Relaxed structures: P63/mmc Zr(0001) on P-3m1 BaMg2As2(0001)

13 cells of Zr(0001) on 7 of BaMg2As2(0001), with [52-70] along [5-4-10]; the film is strained by +1.3% and +1.3% in the plane and −0.8% along its normal. The learned potential PET-MAD placed the film on the substrate, for up to three pairs of terminations. DFT then relaxed up to 6 Å on each side of the interface, with the rest of the substrate held and the rest of the film rigid, and the same atoms of each slab alone.

The interface (As42Ba21Mg42Zr65), relaxed in r2SCAN+rVV10:
170
Lattice="-2.234 11.6083 0 -8.9361 -7.7389 0 0 0 48" pbc="T T F"
Mg -8.941 -2.578 7.371
Mg -4.473 -2.578 7.371
Mg -6.707 1.292 7.371
Mg -2.239 1.292 7.371
Mg -8.941 5.161 7.371
Mg -4.473 5.161 7.371
Mg -2.239 9.03 7.371
As -8.939 -5.159 7.948
As -6.705 -1.289 7.948
As -2.237 -1.289 7.948
As -8.939 2.58 7.948
As -4.471 2.58 7.948
As -6.705 6.449 7.948
As -2.237 6.449 7.948
Ba -8.934 -7.734 10.145
Ba -6.7 -3.865 10.145
Ba -8.934 0.005 10.145
Ba -4.466 0.005 10.145
Ba -6.7 3.874 10.145
Ba -2.232 3.874 10.145
Ba -4.466 7.744 10.145
As -8.936 -2.58 12.251
As -4.468 -2.58 12.251
As -6.702 1.29 12.251
As -2.234 1.29 12.251
As -8.936 5.159 12.251
As -4.468 5.159 12.251
As -2.234 9.029 12.251
Mg -8.936 -5.159 13.049
Mg -6.702 -1.29 13.049
Mg -2.234 -1.29 13.049
Mg -8.936 2.58 13.049
Mg -4.468 2.58 13.049
Mg -6.702 6.449 13.049
Mg -2.234 6.449 13.049
Mg -8.936 -2.58 14.947
Mg -4.468 -2.58 14.947
Mg -6.702 1.29 14.947
Mg -2.234 1.29 14.947
Mg -8.936 5.159 14.947
Mg -4.468 5.159 14.947
Mg -2.234 9.029 14.947
As -8.936 -5.159 15.745
As -6.702 -1.29 15.745
As -2.234 -1.29 15.745
As -8.936 2.58 15.745
As -4.468 2.58 15.745
As -6.702 6.449 15.745
As -2.234 6.449 15.745
Ba -6.702 -3.869 17.862
Ba -8.936 0 17.862
Ba -4.468 0 17.862
Ba 0 0 17.862
Ba -6.702 3.869 17.862
Ba -2.234 3.869 17.862
Ba -4.468 7.739 17.862
As -8.936 -2.58 19.98
As -4.468 -2.58 19.98
As -6.702 1.29 19.98
As -2.234 1.29 19.98
As -8.936 5.159 19.98
As -4.468 5.159 19.98
As -2.234 9.029 19.98
Mg -8.936 -5.159 20.778
Mg -6.702 -1.29 20.778
Mg -2.234 -1.29 20.778
Mg -8.936 2.58 20.778
Mg -4.468 2.58 20.778
Mg -6.702 6.449 20.778
Mg -2.234 6.449 20.778
Mg -8.936 -2.58 22.675
Mg -4.468 -2.58 22.675
Mg -6.702 1.29 22.675
Mg -2.234 1.29 22.675
Mg -8.936 5.159 22.675
Mg -4.468 5.159 22.675
Mg -2.234 9.029 22.675
As -8.936 -5.159 23.474
As -6.702 -1.29 23.474
As -2.234 -1.29 23.474
As -8.936 2.58 23.474
As -4.468 2.58 23.474
As -6.702 6.449 23.474
As -2.234 6.449 23.474
Ba -6.777 -3.889 25.436
Ba -11.116 3.819 25.428
Ba -6.691 3.947 25.434
Ba -8.852 -0.058 25.609
Ba -2.333 3.826 25.603
Ba -4.46 7.847 25.609
Ba -4.468 0.002 25.91
As -8.947 5.16 27.346
As -9.078 -2.691 27.871
As -4.5 5.349 27.886
As -2.067 8.955 27.882
Mg -2.236 6.445 28.012
Mg -8.925 -5.309 28.241
Mg -8.822 2.675 28.245
Mg -6.86 6.513 28.246
As -3.847 -2.459 28.365
Mg -6.583 -2.06 28.402
Mg -1.622 -0.799 28.383
As -6.918 0.693 28.366
As -2.663 1.766 28.377
Mg -5.207 2.868 28.393
Zr -9.203 -0.391 30.119
Zr -2.472 4.296 30.14
Zr -4.02 7.709 30.112
Zr -8.953 5.155 30.228
Zr -8.174 -3.508 30.591
Zr -10.763 2.427 30.595
Zr -5.682 4.966 30.591
Zr -5.067 -3.654 30.789
Zr -3.088 -1.149 30.841
Zr -1.012 1.33 30.782
Zr -7.344 2.341 30.779
Zr -6.18 -0.609 30.864
Zr -4.172 1.781 30.856
Zr -2.244 6.464 32.622
Zr -8.024 -1.643 33.034
Zr -9.216 1.251 32.979
Zr -1.029 3.51 32.987
Zr -4.125 3.904 33.022
Zr -5.409 6.879 32.992
Zr -3.51 9.358 33.03
Zr -6.707 -4.638 33.09
Zr -7.383 4.245 33.091
Zr -10.518 4.265 33.092
Zr -4.739 -1.892 33.23
Zr -2.693 0.722 33.233
Zr -5.982 1.192 33.241
Zr -4.832 -3.762 35.621
Zr -8.097 -3.465 35.621
Zr -2.942 -1.083 35.621
Zr -6.207 -0.786 35.621
Zr -9.472 -0.488 35.621
Zr -1.052 1.596 35.621
Zr -4.317 1.893 35.621
Zr -7.582 2.191 35.621
Zr -10.847 2.489 35.621
Zr -2.426 4.572 35.621
Zr -5.691 4.87 35.621
Zr -8.957 5.167 35.621
Zr -3.801 7.549 35.621
Zr -8.438 -7.236 38.217
Zr -6.548 -4.557 38.217
Zr -4.657 -1.878 38.217
Zr -7.922 -1.581 38.217
Zr -2.767 0.801 38.217
Zr -6.032 1.098 38.217
Zr -9.297 1.396 38.217
Zr -0.877 3.479 38.217
Zr -4.142 3.777 38.217
Zr -7.407 4.075 38.217
Zr -2.251 6.456 38.217
Zr -5.516 6.753 38.217
Zr -3.626 9.432 38.217
Zr -4.838 -3.772 40.626
Zr -8.103 -3.474 40.626
Zr -2.947 -1.093 40.626
Zr -6.213 -0.795 40.626
Zr -9.478 -0.497 40.626
Zr -1.057 1.586 40.626
Zr -4.322 1.884 40.626
Zr -7.587 2.181 40.626
Zr -10.852 2.479 40.626
Zr -2.432 4.563 40.626
Zr -5.697 4.86 40.626
Zr -8.962 5.158 40.626
Zr -3.807 7.539 40.626

The strained slab of P63/mmc Zr(0001) alone (Zr65), relaxed in r2SCAN+rVV10:
65
Lattice="-2.234 11.6083 0 -8.9361 -7.7389 0 0 0 23.04" pbc="T T F"
Zr -4.82 -3.776 6.533
Zr -8.085 -3.478 6.533
Zr -2.93 -1.097 6.533
Zr -6.195 -0.799 6.533
Zr -9.46 -0.502 6.533
Zr -1.04 1.582 6.533
Zr -4.305 1.88 6.533
Zr -7.57 2.177 6.533
Zr -10.835 2.475 6.533
Zr -2.414 4.558 6.533
Zr -5.68 4.856 6.533
Zr -8.945 5.154 6.533
Zr -3.789 7.535 6.533
Zr -8.434 -7.246 8.919
Zr -6.543 -4.567 8.919
Zr -4.653 -1.888 8.919
Zr -7.918 -1.59 8.919
Zr -2.763 0.791 8.919
Zr -6.028 1.089 8.919
Zr -9.293 1.386 8.919
Zr -0.872 3.47 8.919
Zr -4.138 3.767 8.919
Zr -7.403 4.065 8.919
Zr -2.247 6.446 8.919
Zr -5.512 6.744 8.919
Zr -3.622 9.423 8.919
Zr -4.821 -3.768 11.513
Zr -8.087 -3.47 11.513
Zr -2.931 -1.089 11.513
Zr -6.196 -0.792 11.513
Zr -9.461 -0.494 11.513
Zr -1.041 1.59 11.513
Zr -4.306 1.887 11.513
Zr -7.571 2.185 11.513
Zr -10.836 2.483 11.513
Zr -2.416 4.566 11.513
Zr -5.681 4.864 11.513
Zr -8.946 5.162 11.513
Zr -3.79 7.543 11.513
Zr -8.427 -7.242 14.11
Zr -6.537 -4.563 14.11
Zr -4.647 -1.884 14.11
Zr -7.912 -1.587 14.11
Zr -2.756 0.795 14.11
Zr -6.021 1.092 14.11
Zr -9.286 1.39 14.11
Zr -0.866 3.474 14.11
Zr -4.131 3.771 14.11
Zr -7.396 4.069 14.11
Zr -2.241 6.45 14.11
Zr -5.506 6.748 14.11
Zr -3.615 9.427 14.11
Zr -4.827 -3.777 16.518
Zr -8.092 -3.48 16.518
Zr -2.937 -1.099 16.518
Zr -6.202 -0.801 16.518
Zr -9.467 -0.503 16.518
Zr -1.046 1.58 16.518
Zr -4.312 1.878 16.518
Zr -7.577 2.176 16.518
Zr -10.842 2.473 16.518
Zr -2.421 4.557 16.518
Zr -5.686 4.854 16.518
Zr -8.951 5.152 16.518
Zr -3.796 7.533 16.518
